Relaxed crystal structures

BaGe2 (Pnma), relaxed in r2SCANh:
{"group": "Pnma", "cell": {"a": 9.176, "b": 6.843, "c": 11.703}, "sites": [["Ba", "4c", 0.0138, 0.25, 0.1921], ["Ba", "4c", 0.3456, 0.25, 0.9057], ["Ge", "4c", 0.1958, 0.25, 0.4612], ["Ge", "4c", 0.4213, 0.25, 0.5904], ["Ge", "8d", 0.1933, 0.0652, 0.6481]]}
